Relaxed structures: Fm-3m HfB12(110) on Pm-3m RuAl(110)

3 cells of HfB12(110) on 9 of RuAl(110), with [1-12] along [2-21]; the film is strained by −0.9% and −0.9% in the plane and +0.4% along its normal. The learned potential PET-MAD placed the film on the substrate, for up to three pairs of terminations. DFT then relaxed up to 6 Å on each side of the interface, with the rest of the substrate held and the rest of the film rigid, and the same atoms of each slab alone.

The interface (54 Al, 144 B, 12 Hf and 54 Ru atoms), relaxed in r2SCAN+rVV10:
264
Lattice="2.9786 8.4249 0 -11.9146 4.2124 0 0 0 35.84" pbc="T T F"
Ru -2.975 2.103 6.928
Ru 0.003 2.103 6.928
Ru -8.933 6.316 6.928
Ru -5.954 6.316 6.928
Ru -2.975 6.316 6.928
Ru 0.003 6.316 6.928
Ru -8.933 10.528 6.928
Ru -5.954 10.528 6.928
Ru -2.975 10.528 6.928
Al -10.422 4.21 6.962
Al -7.444 4.21 6.962
Al -4.465 4.21 6.962
Al -1.486 4.21 6.962
Al -10.422 8.422 6.962
Al -7.444 8.422 6.962
Al -4.465 8.422 6.962
Al -1.486 8.422 6.962
Al 1.493 8.422 6.962
Al -4.466 2.102 9.001
Al -1.487 2.102 9.001
Ru -8.934 4.208 9.034
Ru -5.955 4.208 9.034
Ru -2.977 4.208 9.034
Ru 0.002 4.208 9.034
Al -10.423 6.315 9.001
Al -7.445 6.315 9.001
Al -4.466 6.315 9.001
Al -1.487 6.315 9.001
Al 1.491 6.315 9.001
Ru -8.934 8.421 9.034
Ru -5.955 8.421 9.034
Ru -2.977 8.421 9.034
Ru 0.002 8.421 9.034
Al -7.445 10.527 9.001
Al -4.466 10.527 9.001
Ru -8.934 12.633 9.034
Ru -5.956 2.105 11.104
Ru -2.977 2.105 11.104
Ru 0.002 2.105 11.104
Al -10.424 4.211 11.119
Al -7.445 4.211 11.119
Al -4.467 4.211 11.119
Al -1.488 4.211 11.119
Ru -8.934 6.317 11.104
Ru -5.956 6.317 11.104
Ru -2.977 6.317 11.104
Ru 0.002 6.317 11.104
Al -10.424 8.423 11.119
Al -7.445 8.423 11.119
Al -4.467 8.423 11.119
Al -1.488 8.423 11.119
Al 1.491 8.423 11.119
Ru -8.934 10.53 11.104
Ru -5.956 10.53 11.104
Al -4.468 2.104 13.215
Al -1.478 2.105 13.199
Ru -8.945 4.195 13.207
Ru -5.958 4.21 13.2
Ru -2.98 4.22 13.2
Ru 0.004 4.21 13.208
Al -10.426 6.315 13.227
Al -7.442 6.309 13.22
Al -4.48 6.322 13.205
Al -1.485 6.327 13.221
Al 1.492 6.316 13.225
Ru -8.935 8.415 13.216
Ru -5.963 8.42 13.226
Ru -2.984 8.427 13.204
Ru 0.013 8.425 13.212
Al -7.451 10.519 13.214
Al -4.474 10.524 13.23
Ru -8.931 12.634 13.233
Ru -5.95 2.131 15.331
Ru -2.938 2.11 15.307
Al -10.445 4.223 15.336
Al -7.459 4.192 15.303
Al -4.448 4.201 15.297
Al -1.519 4.26 15.284
Ru -8.919 6.275 15.325
Ru 0.001 6.303 15.332
Ru -3.023 6.355 15.316
Al -10.397 8.405 15.323
Al -7.454 8.39 15.332
Al -1.484 8.439 15.276
Al 1.499 8.41 15.343
Al -4.475 8.459 15.321
Ru -0.025 2.146 15.35
Ru -5.93 6.285 15.351
Ru -8.928 10.512 15.352
Ru -6 10.539 15.363
Al -4.308 1.978 17.243
Al -1.625 6.513 17.228
Al -1.506 2.145 17.348
Al -10.455 6.284 17.276
Al -7.36 6.33 17.286
Al 1.558 6.298 17.342
Al -4.55 10.519 17.309
Al -4.441 6.404 17.382
Al -7.485 10.506 17.361
Ru -5.949 4.095 17.642
Ru -2.983 4.274 17.599
Ru -0.065 4.323 17.602
Ru -9.032 8.198 17.623
Ru 0.035 8.302 17.574
Ru -5.947 8.415 17.627
Ru -3.006 8.63 17.62
Ru -0.024 0.07 17.65
Ru -8.91 4.27 17.675
B -4.35 3.316 18.937
B -1.706 0.639 18.974
B -5.763 2.183 18.997
B -1.6 5.307 18.96
B -8.748 6.197 19.04
B -0.216 6.477 18.993
B -1.353 3.558 19.119
B 1.332 4.254 19.122
B -7.353 4.961 19.062
B -4.636 5 19.091
B -4.366 8.066 19.058
B -8.58 9.513 19.133
B -8.859 11.207 19.112
B -10.362 3.701 19.197
B -6.707 9.515 19.265
B -7.231 3.242 19.457
B -5.928 11.155 19.519
Hf 0.33 1.789 20.022
Hf -1.683 8.494 20.032
Hf -6.507 7.03 20.084
B -2.243 4.489 20.309
B -3.895 4.088 20.389
B 1.076 5.649 20.376
B -4.482 2.499 20.544
B -9.221 10.315 20.496
B -1.976 0.884 20.612
B -6.182 2.345 20.728
B -6.742 4.552 20.744
B -1.751 6.085 20.686
B -8.994 6.35 20.738
B -7.868 9.182 20.677
B -8.543 11.885 20.697
B -0.973 3.503 20.837
B 0.705 4.024 20.776
B -5.09 5.221 20.768
B -0.163 6.677 20.766
B -4.19 7.962 20.76
B -9.804 3.487 20.89
B -6.333 10.061 20.873
B -3.279 1.6 21.472
B -5.367 3.683 21.587
B -0.473 5.115 21.598
B -2.911 6.993 21.559
B -8.387 7.81 21.565
B 0.371 8.032 21.604
B 2.169 8.517 21.588
B -3.585 9.391 21.615
B -1.546 2.202 21.691
B -9.431 4.928 21.714
B -7.789 5.446 21.708
B -4.577 6.503 21.686
B -10.082 7.425 21.687
B -5.267 9.008 21.716
B -7.762 10.651 21.691
B -10.647 5.974 22.513
B -5.73 7.469 22.543
B -2.405 8.395 22.537
B -7.296 6.925 22.576
B -0.81 8.826 22.61
B -0.345 1.359 22.658
Hf -3.041 4.537 22.726
Hf -7.978 2.99 22.778
Hf 1.86 5.674 22.809
B -3.228 1.884 23.339
B -5.494 3.683 23.335
B -0.552 5.09 23.338
B -1.561 2.312 23.431
B -7.831 5.518 23.443
B -4.567 6.472 23.441
B -2.878 6.927 23.376
B -10.195 7.404 23.449
B -8.525 7.918 23.358
B 0.404 7.866 23.411
B 2.081 8.285 23.358
B -3.58 9.35 23.4
B -7.557 10.693 23.375
B -9.513 5.045 23.462
B -5.246 8.86 23.461
B -2.059 0.871 24.299
B -6.037 2.244 24.266
B -4.357 2.7 24.31
B -1.072 3.648 24.266
B -10.01 3.727 24.31
B 0.607 4.104 24.31
B -6.715 4.639 24.266
B -5.045 5.131 24.31
B -1.751 6.043 24.266
B -9.01 6.488 24.299
B -0.081 6.535 24.31
B -4.045 7.892 24.299
B -8.023 9.264 24.266
B -6.343 9.72 24.31
B -8.701 11.66 24.266
Hf 0.404 1.57 25.1
B -7.204 3.208 25.129
B -3.858 4.154 25.13
B -2.24 4.612 25.129
B 1.106 5.558 25.13
Hf -6.547 7.186 25.1
Hf -1.582 8.591 25.1
B -9.19 10.229 25.129
B -5.844 11.175 25.13
B -2.037 0.877 25.935
B -8.988 6.494 25.935
B -4.023 7.898 25.935
B -6.014 2.232 26.046
B -1.05 3.636 26.046
B -6.703 4.661 26.047
B -1.738 6.065 26.047
B -8 9.253 26.046
B -8.688 11.682 26.047
B -4.337 2.718 26.141
B -9.984 3.724 26.142
B 0.627 4.122 26.141
B -5.02 5.129 26.142
B -0.055 6.533 26.142
B -6.323 9.739 26.141
B -1.477 2.228 26.886
B -7.803 5.635 26.889
B -2.839 7.039 26.889
B -8.427 7.845 26.886
B 2.125 8.443 26.889
B -3.463 9.249 26.886
B -3.153 1.775 26.971
B -9.469 5.145 26.972
B -4.504 6.55 26.972
B -10.103 7.392 26.971
B 0.46 7.954 26.972
B -5.139 8.796 26.971
B -5.574 3.67 27.065
B -0.609 5.074 27.065
B -7.559 10.69 27.065
Hf -8.027 2.975 27.326
Hf -3.062 4.379 27.326
Hf 1.902 5.783 27.326
B -0.334 1.36 28.108
B -10.446 6.083 28.128
B -7.284 6.977 28.108
B -5.482 7.487 28.128
B -2.32 8.381 28.108
B -0.518 8.892 28.128
B -2.174 1.847 28.539
B -8.602 5.598 28.541
B -3.637 7.002 28.541
B -9.124 7.463 28.539
B 1.327 8.406 28.541
B -4.16 8.867 28.539
B -6.183 3.499 28.74
B -1.218 4.903 28.74
B -8.169 10.519 28.74
B -1.575 3.314 28.972
B -7.324 4.661 28.971
B -2.359 6.065 28.971
B 2.605 7.47 28.971
B -8.526 8.931 28.972
B -3.561 10.335 28.972

The strained slab of Fm-3m HfB12(110) alone (144 B and 12 Hf atoms), relaxed in r2SCAN+rVV10:
156
Lattice="2.9786 8.4249 0 -11.9146 4.2124 0 0 0 24" pbc="T T F"
B -3.762 1.931 6.855
B -9.91 4.705 6.86
B -4.944 6.108 6.861
B 0.021 7.51 6.862
B -10.713 7.551 6.856
B -5.747 8.954 6.856
B -9.611 6.325 7.132
B -4.645 7.728 7.132
B 0.319 9.131 7.132
B -5.098 2.771 7.309
B -0.136 4.176 7.309
B -5.645 4.692 7.308
B -0.682 6.096 7.308
B -7.084 9.792 7.309
B -7.63 11.714 7.308
B -6.918 3.295 7.686
B -3.795 4.174 7.676
B -1.954 4.699 7.684
B 1.168 5.578 7.675
B -8.904 10.316 7.685
B -5.781 11.193 7.677
Hf 0.344 1.562 8.389
Hf -6.605 7.178 8.388
Hf -1.641 8.581 8.388
B -2.106 0.867 8.792
B -9.056 6.483 8.791
B -4.092 7.887 8.792
B -5.985 2.35 8.871
B -1.022 3.756 8.872
B -6.617 4.591 8.869
B -1.653 5.994 8.87
B -7.971 9.372 8.871
B -8.602 11.612 8.869
B -4.328 2.855 8.968
B -9.908 3.624 8.968
B 0.636 4.259 8.967
B -4.944 5.028 8.968
B 0.021 6.432 8.968
B -6.313 9.875 8.968
B -1.531 2.34 9.686
B -7.793 5.526 9.688
B -2.829 6.929 9.689
B -8.481 7.956 9.686
B 2.136 8.334 9.688
B -3.517 9.36 9.686
B -3.217 1.903 9.81
B -9.46 5.017 9.808
B -4.496 6.422 9.808
B -10.167 7.519 9.81
B 0.469 7.826 9.808
B -5.202 8.923 9.81
B -5.522 3.689 9.94
B -0.557 5.094 9.941
B -7.507 10.71 9.94
B -10.679 6.022 10.643
B -5.715 7.426 10.643
B -0.75 8.831 10.643
B -0.383 1.351 10.658
B -7.333 6.968 10.658
B -2.369 8.371 10.658
Hf -7.998 2.986 10.823
Hf -3.032 4.391 10.823
Hf 1.931 5.795 10.823
B -1.583 2.317 11.51
B -7.849 5.515 11.51
B -2.885 6.919 11.51
B -8.533 7.933 11.51
B 2.08 8.323 11.51
B -3.569 9.337 11.51
B -3.264 1.821 11.579
B -5.534 3.686 11.566
B -9.543 5.061 11.579
B -0.569 5.09 11.567
B -4.579 6.465 11.579
B -10.214 7.438 11.579
B 0.386 7.87 11.579
B -5.25 8.842 11.579
B -7.519 10.706 11.566
B -2.076 0.873 12.444
B -6.053 2.245 12.412
B -1.089 3.649 12.412
B -6.732 4.64 12.411
B -1.767 6.044 12.411
B -9.026 6.489 12.444
B -4.062 7.893 12.444
B -8.039 9.266 12.412
B -8.717 11.661 12.411
B -4.374 2.701 12.455
B -10.026 3.728 12.455
B 0.591 4.105 12.455
B -5.062 5.132 12.455
B -0.097 6.536 12.455
B -6.359 9.722 12.455
Hf 0.387 1.571 13.246
Hf -6.563 7.188 13.246
Hf -1.598 8.592 13.246
B -7.221 3.209 13.275
B -3.875 4.155 13.276
B -2.256 4.613 13.275
B 1.089 5.56 13.276
B -9.206 10.23 13.275
B -5.861 11.176 13.276
B -2.054 0.879 14.08
B -9.004 6.495 14.08
B -4.04 7.899 14.08
B -6.03 2.233 14.192
B -1.066 3.638 14.192
B -6.719 4.662 14.193
B -1.755 6.066 14.193
B -8.016 9.254 14.192
B -8.705 11.683 14.193
B -4.353 2.719 14.287
B -10.001 3.726 14.287
B 0.611 4.123 14.287
B -5.036 5.13 14.287
B -0.072 6.534 14.287
B -6.339 9.74 14.287
B -1.494 2.229 15.032
B -7.82 5.636 15.034
B -2.855 7.04 15.034
B -8.444 7.846 15.032
B 2.109 8.445 15.034
B -3.479 9.25 15.032
B -3.169 1.777 15.117
B -9.485 5.147 15.117
B -4.521 6.551 15.117
B -10.119 7.393 15.117
B 0.444 7.955 15.117
B -5.155 8.797 15.117
B -5.59 3.671 15.21
B -0.626 5.075 15.21
B -7.576 10.692 15.21
Hf -8.043 2.976 15.472
Hf -3.079 4.38 15.472
Hf 1.886 5.785 15.472
B -0.351 1.361 16.254
B -10.463 6.085 16.273
B -7.301 6.978 16.254
B -5.498 7.489 16.273
B -2.336 8.382 16.254
B -0.534 8.893 16.273
B -2.191 1.848 16.685
B -8.618 5.599 16.687
B -3.654 7.003 16.687
B -9.141 7.465 16.685
B 1.311 8.407 16.687
B -4.176 8.869 16.685
B -6.199 3.5 16.886
B -1.235 4.904 16.886
B -8.185 10.521 16.886
B -1.592 3.316 17.117
B -7.34 4.663 17.117
B -2.375 6.067 17.117
B 2.589 7.471 17.117
B -8.542 8.932 17.117
B -3.578 10.336 17.117

The interface (54 Al, 144 B, 12 Hf and 54 Ru atoms), relaxed in r2SCAN+rVV10:
264
Lattice="2.9786 8.4249 0 -11.9146 4.2124 0 0 0 34.56" pbc="T T F"
Ru -2.975 2.103 6.588
Ru 0.003 2.103 6.588
Al -10.422 4.21 6.622
Al -7.444 4.21 6.622
Al -4.465 4.21 6.622
Al -1.486 4.21 6.622
Ru -8.933 6.316 6.588
Ru -5.954 6.316 6.588
Ru -2.975 6.316 6.588
Ru 0.003 6.316 6.588
Al -10.422 8.422 6.622
Al -7.444 8.422 6.622
Al -4.465 8.422 6.622
Al -1.486 8.422 6.622
Al 1.493 8.422 6.622
Ru -8.933 10.528 6.588
Ru -5.954 10.528 6.588
Ru -2.975 10.528 6.588
Al -4.466 2.102 8.66
Al -1.487 2.102 8.66
Ru -8.934 4.208 8.694
Ru -5.955 4.208 8.694
Ru -2.977 4.208 8.694
Ru 0.002 4.208 8.694
Al -10.423 6.315 8.66
Al -7.445 6.315 8.66
Al -4.466 6.315 8.66
Al -1.487 6.315 8.66
Al 1.491 6.315 8.66
Ru -8.934 8.421 8.694
Ru -5.955 8.421 8.694
Ru -2.977 8.421 8.694
Ru 0.002 8.421 8.694
Al -7.445 10.527 8.66
Al -4.466 10.527 8.66
Ru -8.934 12.633 8.694
Ru -5.956 2.105 10.763
Ru -2.977 2.105 10.763
Ru 0.002 2.105 10.763
Al -10.424 4.211 10.779
Al -7.445 4.211 10.779
Al -4.467 4.211 10.779
Al -1.488 4.211 10.779
Ru -8.934 6.317 10.763
Ru -5.956 6.317 10.763
Ru -2.977 6.317 10.763
Ru 0.002 6.317 10.763
Al -10.424 8.423 10.779
Al -7.445 8.423 10.779
Al -4.467 8.423 10.779
Al -1.488 8.423 10.779
Al 1.491 8.423 10.779
Ru -8.934 10.53 10.763
Ru -5.956 10.53 10.763
Ru 0.003 0.005 12.877
Al -4.463 2.099 12.874
Al -1.487 2.106 12.885
Ru -8.939 4.207 12.88
Ru -5.96 4.198 12.863
Ru -2.967 4.205 12.879
Ru 0.004 4.209 12.896
Al -10.428 6.322 12.862
Al -7.448 6.31 12.86
Al -4.478 6.306 12.878
Al -1.47 6.316 12.852
Al 1.496 6.317 12.882
Ru -8.936 8.429 12.897
Ru -5.969 8.417 12.87
Ru -2.979 8.413 12.866
Ru 0.009 8.427 12.866
Al -7.447 10.53 12.881
Al -4.476 10.519 12.86
Al -4.458 8.372 14.942
Al -1.502 8.45 14.947
Ru -2.981 2.098 14.995
Ru 0.021 2.088 14.99
Al -10.396 4.189 14.989
Al -7.457 4.219 14.972
Al -4.477 4.197 14.955
Al -1.469 4.187 15.021
Al 1.482 4.25 15.03
Ru -8.947 6.34 14.957
Ru -5.985 6.315 14.969
Ru -2.925 6.294 14.95
Ru -0.003 6.343 14.987
Al -7.465 8.428 15.022
Al 1.491 8.436 14.98
Ru -5.937 10.487 14.987
Ru -3.013 10.527 14.964
Ru -8.93 10.565 15.001
Al -4.327 6.124 16.824
Al -4.609 2.228 16.899
Al -10.394 6.333 16.949
Al -1.394 2.086 16.974
Al -1.46 6.346 16.962
Al -7.634 6.357 17.04
Al 1.403 6.368 16.987
Al -7.337 10.461 16.993
Al -4.48 10.504 16.978
Ru -8.948 4.203 17.192
Ru -6.019 4.343 17.195
Ru -5.876 8.164 17.22
Ru -8.99 8.598 17.206
Ru -2.957 4.059 17.269
Ru -0.027 4.198 17.297
Ru -2.977 8.415 17.31
Ru 2.956 8.414 17.299
Ru -0.037 8.51 17.256
B -3.179 2.197 18.646
B -5.782 6.106 18.562
B -7.224 3.336 18.798
B -10.34 4.571 18.778
B -1.584 4.976 18.768
B -4.177 6.998 18.775
B -1.453 7.936 18.792
B 1.344 8.535 18.757
B -4.501 8.76 18.821
B -9.062 10.348 18.817
B 0.472 2.843 18.864
B -8.947 5.567 18.931
B -9.447 7.341 18.909
B -6.113 9.31 18.912
B -1.737 9.745 18.873
B -3.171 5.613 19.375
B -2.535 3.601 19.485
B -6.19 4.558 19.454
B -5.655 7.548 19.5
B -8.01 11.641 19.545
B -0.733 3.781 19.611
B -0.235 9.142 19.57
B -7.504 9.905 19.584
B -5.764 2.513 19.658
B -10.367 6.129 19.743
B -1.632 6.472 19.734
B -9.03 8.87 19.727
B -4.53 10.297 19.699
B 2.158 7.46 19.83
B -7.947 4.513 19.858
B -0.218 5.403 20.089
B 1.468 5.829 20.104
B -3.599 4.425 20.623
Hf -0.903 1.53 20.729
B -5.175 3.87 20.667
Hf -2.804 8.502 20.743
B -5.553 11.355 20.733
Hf -7.976 6.788 20.81
B -7.189 10.938 20.919
B -2.989 5.991 21.176
B -5.535 7.624 21.238
B -7.794 9.321 21.235
B -8.56 11.981 21.221
B -2.353 3.44 21.335
B -6.467 4.893 21.286
B -0.278 9.01 21.328
B -0.675 4.094 21.387
B -1.266 6.208 21.409
B -10.365 6.302 21.419
B -5.643 2.431 21.474
B -8.071 4.385 21.549
B 1.859 6.894 21.49
B -9.531 9.247 21.456
B -4.322 10.338 21.452
B -4.199 6.848 22.089
B -2.83 2.073 22.22
B -10.952 4.841 22.214
B -1.988 4.888 22.247
B -5.879 6.197 22.217
B -6.645 8.517 22.208
B -4.892 8.957 22.216
B -8.586 10.535 22.242
B 0.362 3.088 22.285
B -6.825 3.423 22.3
B -9.255 5.25 22.319
B -0.896 7.606 22.252
B -9.887 7.775 22.272
B 0.789 7.965 22.283
B -1.511 9.965 22.26
B -1.707 1.075 23.083
B -0.134 1.587 23.129
B -8.695 6.73 23.108
B -2.076 8.557 23.143
Hf -4.31 3.972 23.22
B -7.078 7.134 23.158
B -3.676 8.119 23.151
Hf 0.564 5.518 23.348
Hf -6.229 11.272 23.319
B -2.877 2.029 24.035
B 0.398 2.971 24.041
B -6.813 3.446 23.981
B -10.843 4.816 24.038
B -1.849 4.85 23.981
B -9.164 5.31 24.035
B -5.878 6.22 24.038
B -4.2 6.714 24.035
B -9.827 7.646 24.035
B -0.914 7.624 24.038
B 0.764 8.118 24.035
B -6.552 8.588 24.041
B -4.863 9.05 24.035
B -1.587 9.992 24.041
B -8.799 10.467 23.981
B -2.357 3.393 24.829
B -8.008 4.423 24.834
B -3.044 5.827 24.834
B 1.92 7.231 24.834
B -9.307 9.01 24.829
B -4.342 10.414 24.829
B -5.658 2.459 24.923
B -0.694 3.863 24.923
B -6.342 4.89 24.924
B -1.378 6.294 24.924
B -7.644 9.479 24.923
B -8.328 11.91 24.924
B -10.382 6.225 24.986
B -5.418 7.63 24.986
B -0.454 9.034 24.986
Hf -0.955 1.316 25.507
Hf -7.905 6.933 25.507
Hf -2.941 8.337 25.507
B -8.434 2.987 25.694
B -5.078 3.934 25.655
B -3.469 4.391 25.694
B -0.114 5.338 25.655
B 1.495 5.796 25.694
B -7.064 10.955 25.655
B -2.248 3.371 26.572
B -7.927 4.495 26.58
B -2.963 5.899 26.58
B 2.001 7.303 26.58
B -9.198 8.987 26.572
B -4.234 10.391 26.572
B -10.543 6.172 26.709
B -5.578 7.577 26.709
B -0.614 8.981 26.709
B -5.599 2.702 26.754
B -0.634 4.106 26.754
B -6.165 4.707 26.756
B -1.201 6.112 26.756
B -7.585 9.722 26.754
B -8.151 11.728 26.756
B -2.773 2.051 27.534
B -6.97 3.4 27.537
B -2.006 4.804 27.537
B -9.723 7.668 27.534
B -4.759 9.072 27.534
B -8.956 10.421 27.537
B -4.412 1.801 27.648
B 0.553 3.205 27.648
B -9.066 5.322 27.564
B -4.102 6.726 27.564
B 0.862 8.13 27.564
B -6.397 8.822 27.648
B -10.591 4.684 27.657
B -5.627 6.088 27.657
B -0.662 7.493 27.657
B 0.102 1.603 27.95
Hf -4.169 4.188 27.919
Hf 0.795 5.592 27.919
B -6.848 7.22 27.95
B -1.883 8.624 27.95
Hf -6.155 11.208 27.919
B -1.451 1.155 28.047
B -8.401 6.771 28.047
B -3.437 8.175 28.047

The strained slab of Fm-3m HfB12(110) alone (144 B and 12 Hf atoms), relaxed in r2SCAN+rVV10:
156
Lattice="2.9786 8.4249 0 -11.9146 4.2124 0 0 0 22.4" pbc="T T F"
B -5.733 7.338 6.425
B -5.203 5.779 6.533
B -10.387 4.642 6.649
B -9.149 5.655 6.619
B -9.761 7.293 6.63
B -1.018 8.157 6.577
B -1.635 9.787 6.554
B -3.44 2.406 6.676
B -6.495 8.686 6.711
B -9.247 10.33 6.743
B 0.515 3.016 6.797
B -1.685 5.081 6.77
B -4.205 7.029 6.784
B -7.267 3.207 6.893
B 0.617 8.232 6.865
B -6.124 4.484 7.119
B -7.679 9.754 7.117
B -8.219 11.68 7.109
B -2.653 3.717 7.24
B -5.729 2.545 7.311
B -3.286 5.711 7.342
B -1.49 6.613 7.272
B -0.846 3.786 7.368
B -9.271 8.818 7.416
B -7.946 4.636 7.48
B 1.935 7.418 7.457
B -4.852 8.488 7.52
B -10.533 6.082 7.642
B -0.289 9.372 7.629
B -4.358 10.18 7.728
B -0.324 5.37 7.884
B 1.356 5.791 7.89
B -5.585 11.424 8.113
B -7.218 10.942 8.314
B -3.696 4.404 8.45
Hf -2.671 8.383 8.409
Hf -0.968 1.485 8.531
Hf -8.258 6.869 8.501
B -5.3 3.872 8.562
B -6.579 5.068 8.855
B -7.794 9.334 8.903
B -8.532 11.95 8.975
B -5.867 2.336 9.112
B -1.393 6.336 9.126
B -2.409 3.52 9.183
B -0.743 4.022 9.17
B -3.124 5.864 9.204
B 1.82 6.948 9.236
B -5.089 7.975 9.182
B -9.56 9.199 9.194
B -8.101 4.257 9.281
B -10.438 6.262 9.291
B -0.31 9.142 9.275
B -4.641 10.779 9.432
B -6.045 6.556 9.753
B -6.649 8.393 9.818
B -6.584 3.662 9.99
B -10.977 4.787 10.04
B -1.644 10.026 10.041
B -8.65 10.501 9.963
B -2.954 2.2 10.087
B 0.309 3.103 10.092
B -1.88 4.954 10.068
B -9.277 5.204 10.104
B -4.284 6.69 10.063
B -0.937 7.662 10.055
B -9.953 7.788 10.07
B 0.757 8.007 10.09
B -5.188 9.355 10.225
B -3.839 8.22 10.755
B -1.776 1.135 10.855
B -0.174 1.615 10.905
B -8.761 6.756 10.872
B -7.157 7.197 10.926
B -2.171 8.614 10.902
Hf -4.222 4.179 11.123
Hf 0.509 5.57 11.131
Hf -6.411 11.349 11.216
B -4.602 1.638 11.845
B -2.913 2.1 11.839
B 0.362 3.042 11.845
B -6.85 3.517 11.785
B -10.879 4.886 11.842
B -1.885 4.921 11.785
B -9.201 5.381 11.839
B -5.915 6.291 11.842
B -4.236 6.785 11.839
B -9.863 7.717 11.839
B -0.95 7.695 11.842
B 0.728 8.189 11.839
B -6.588 8.659 11.845
B -4.899 9.121 11.839
B -8.835 10.538 11.785
B -2.393 3.464 12.633
B -8.045 4.494 12.638
B -3.08 5.898 12.638
B 1.884 7.302 12.638
B -9.343 9.081 12.633
B -4.379 10.485 12.633
B -5.695 2.529 12.728
B -0.73 3.933 12.728
B -6.379 4.96 12.728
B -1.414 6.365 12.728
B -7.68 9.55 12.728
B -8.364 11.981 12.728
B -10.419 6.296 12.79
B -5.454 7.7 12.79
B -0.49 9.104 12.79
Hf -0.992 1.387 13.312
Hf -7.942 7.004 13.312
Hf -2.977 8.408 13.312
B -8.47 3.058 13.498
B -5.114 4.005 13.46
B -3.506 4.462 13.498
B -0.15 5.409 13.46
B 1.459 5.866 13.498
B -7.1 11.026 13.46
B -2.285 3.441 14.377
B -7.964 4.565 14.384
B -2.999 5.969 14.384
B 1.965 7.374 14.384
B -9.235 9.058 14.377
B -4.27 10.462 14.377
B -10.579 6.243 14.513
B -5.615 7.647 14.513
B -0.65 9.051 14.513
B -5.635 2.772 14.558
B -0.671 4.176 14.558
B -6.202 4.778 14.56
B -1.237 6.182 14.56
B -7.621 9.793 14.558
B -8.187 11.799 14.56
B -2.809 2.122 15.338
B -7.007 3.471 15.341
B -2.042 4.875 15.341
B -9.76 7.738 15.338
B -4.795 9.143 15.338
B -8.993 10.492 15.341
B -9.103 5.393 15.368
B -4.138 6.797 15.368
B 0.826 8.201 15.368
B -4.448 1.872 15.452
B 0.516 3.276 15.452
B -10.627 4.755 15.461
B -5.663 6.159 15.461
B -0.699 7.563 15.461
B -6.434 8.893 15.452
Hf -4.205 4.258 15.723
Hf 0.759 5.662 15.723
Hf -6.191 11.279 15.723
B 0.066 1.674 15.754
B -6.884 7.291 15.754
B -1.92 8.695 15.754
B -1.487 1.226 15.851
B -8.438 6.842 15.851
B -3.473 8.246 15.851
